Relaxed crystal structures

PbCu2O4 (P4/mnc), relaxed in r2SCAN+U:
{"group": "P4/mnc", "cell": {"a": 6.108, "c": 5.308}, "sites": [["Pb", "2a", 0, 0, 0], ["Cu", "4c", 0, 0.5, 0], ["O", "8g", 0.1445, 0.6445, 0.25]]}

RaCu2O4 (P4/mnc), relaxed in r2SCAN+U:
{"group": "P4/mnc", "cell": {"a": 6.616, "c": 5.342}, "sites": [["Ra", "2a", 0, 0, 0], ["Cu", "4c", 0, 0.5, 0], ["O", "8g", 0.1321, 0.6321, 0.25]]}

BaCu2O4 (P4/mbm), relaxed in r2SCAN+U:
{"group": "P4/mbm", "cell": {"a": 6.472, "c": 5.314}, "sites": [["Ba", "2a", 0, 0, 0], ["Cu", "2d", 0, 0.5, 0], ["Cu", "2c", 0, 0.5, 0.5], ["O", "8k", 0.1358, 0.6358, 0.247]]}
